Relaxed structures: P21/c TaON(100) on Pcca BiGaO3(001)

1 cell of TaON(100) on 1 of BiGaO3(001), with [010] along [010]; the film is strained by +4.6% and +2.2% in the plane and −2.0% along its normal. The learned potential PET-MAD placed the film on the substrate, for up to three pairs of terminations. DFT then relaxed up to 6 Å on each side of the interface, with the rest of the substrate held and the rest of the film rigid, and the same atoms of each slab alone.

The interface (8 Bi, 8 Ga, 16 N, 40 O and 16 Ta atoms), relaxed in r2SCAN+rVV10:
88
Lattice="5.1431 0 0 0 5.4134 0 0 0 51.84" pbc="T T F"
O 3.397 3.028 6.552
Bi 4.869 4.145 7.562
Ga 2.709 2.04 7.893
O 0.915 2.176 8.21
O 3.631 0.543 8.482
O 3.619 3.261 9.178
O 0.881 4.848 9.673
Bi 5.062 1.34 9.98
Ga 2.452 4.161 10.323
O 1.88 2.678 11.337
O 3.313 5.403 11.396
Ga 2.572 1.353 12.449
Bi 0 4.06 12.714
O 1.187 0.512 13.335
O 3.956 2.194 13.335
O 1.187 3.219 14.343
O 3.956 4.901 14.343
Bi 0 1.353 14.964
Ga 2.572 4.06 15.229
O 1.854 0 16.309
O 3.289 2.707 16.309
Ga 2.572 1.353 17.388
Bi 0 4.06 17.653
O 3.956 0.512 18.274
O 1.187 2.194 18.274
O 3.956 3.219 19.282
O 1.187 4.901 19.282
Bi 0 1.353 19.903
Ga 2.572 4.06 20.168
O 1.832 2.696 21.231
O 3.231 0.004 21.26
Ga 2.674 1.445 22.335
Bi 0.187 4.136 22.573
O 4.249 2.234 22.92
O 1.557 0.537 23.524
O 1.506 3.26 24.049
O 4.144 5.064 24.197
Bi 0.076 1.473 24.861
Ga 2.507 4.552 24.901
O 1.343 0.019 26.107
O 3.323 3.754 26.505
O 3.527 1.171 26.908
Ta 2.09 0.277 27.882
Ta 4.105 2.891 27.96
N 0.573 1.489 28.544
N 0.503 4.159 28.55
N 3.123 4.372 29.11
N 3.038 1.684 29.24
Ta 4.633 0.204 29.813
Ta 1.568 2.946 29.859
O 0.144 2.04 30.942
O 0.918 4.757 30.939
O 3.51 0.299 31.535
O 2.718 3.04 31.556
Ta 4.16 2.143 32.65
Ta 2.072 4.851 32.65
N 0.582 0.66 33.366
N 0.506 3.367 33.366
N 3.079 0.89 33.903
N 3.151 3.597 33.904
Ta 1.589 2.115 34.62
Ta 4.643 4.822 34.619
O 0.169 1.189 35.743
O 0.92 3.896 35.742
O 2.741 2.208 36.318
O 3.49 4.916 36.318
Ta 4.16 1.282 37.442
Ta 2.072 3.99 37.442
N 0.506 2.506 38.158
N 0.582 5.212 38.158
N 3.079 0.028 38.696
N 3.151 2.736 38.696
Ta 1.589 1.254 39.412
Ta 4.643 3.96 39.411
O 0.148 0.353 40.504
O 0.94 3.059 40.504
O 2.741 1.375 41.131
O 3.49 4.084 41.132
Ta 4.112 0.456 42.241
Ta 2.123 3.162 42.243
N 0.501 1.689 42.834
N 0.585 4.397 42.833
N 3.142 1.939 43.577
N 3.087 4.644 43.577
Ta 4.792 3.069 44.15
Ta 1.438 0.363 44.151
O 0.616 1.901 45.277
O 0.474 4.608 45.278

The strained slab of P21/c TaON(100) alone (16 N, 16 O and 16 Ta atoms), relaxed in r2SCAN+rVV10:
48
Lattice="5.1431 0 0 0 5.4134 0 0 0 32" pbc="T T F"
O 3.26 1.483 6.768
O 3.053 4.19 6.767
Ta 2.266 0.33 7.881
Ta 4.046 3.037 7.88
N 0.622 1.445 8.465
N 0.547 4.151 8.464
N 3.125 1.686 9.211
N 3.187 4.393 9.211
Ta 4.723 0.209 9.802
Ta 1.589 2.916 9.802
O 0.208 2.011 10.903
O 0.961 4.718 10.903
O 3.557 0.303 11.525
O 2.755 3.01 11.525
Ta 4.2 2.123 12.619
Ta 2.112 4.831 12.619
N 0.622 0.641 13.335
N 0.546 3.348 13.335
N 3.119 0.87 13.873
N 3.191 3.578 13.873
Ta 1.628 2.095 14.589
Ta 4.683 4.802 14.589
O 0.209 1.17 15.713
O 0.96 3.877 15.711
O 2.781 2.188 16.287
O 3.53 4.896 16.287
Ta 4.2 1.262 17.412
Ta 2.112 3.97 17.412
N 0.546 2.487 18.127
N 0.622 5.193 18.128
N 3.119 0.009 18.665
N 3.191 2.716 18.665
Ta 1.628 1.234 19.381
Ta 4.683 3.941 19.381
O 0.188 0.333 20.473
O 0.98 3.039 20.473
O 2.781 1.355 21.101
O 3.53 4.064 21.101
Ta 4.152 0.436 22.21
Ta 2.163 3.143 22.212
N 0.541 1.67 22.803
N 0.625 4.378 22.802
N 3.182 1.919 23.546
N 3.127 4.625 23.547
Ta 1.478 0.344 24.121
Ta 4.832 3.05 24.119
O 0.656 1.881 25.247
O 0.514 4.588 25.247
